Relaxed surfaces of SbGeTe3 (R-3)

Miller indices refer to the conventional cell with roughly a = 7.2 Å, c = 21.0 Å. A slab's termination, or an adsorbate's site, needn't be the most stable one. Unless it was free, the lattice is the bulk crystal's, which may come from another functional.

A (0001) slab (4 Ge, 4 Sb and 12 Te atoms), relaxed in r2SCAN+rVV10:
20
Lattice="7.2687 0 0 -3.6343 6.2948 0 0 0 25.3787" pbc="T T F"
Te 2.469 0.008 7.128
Te 6.027 2.134 7.128
Te 2.407 4.152 7.128
Ge 0 0 7.914
Sb 3.634 2.098 9.094
Sb 0 4.197 9.086
Ge 0 0 10.315
Te 1.23 2.152 11.076
Te -2.386 4.154 11.076
Te 1.156 6.284 11.076
Te 2.386 0.043 14.303
Te 6.039 2.044 14.303
Te 2.479 4.207 14.303
Ge 0 4.197 15.064
Sb 0 0 16.293
Sb 3.634 2.098 16.285
Ge 0 4.197 17.464
Te 4.861 0.044 18.251
Te 1.242 2.063 18.251
Te 4.8 4.188 18.251
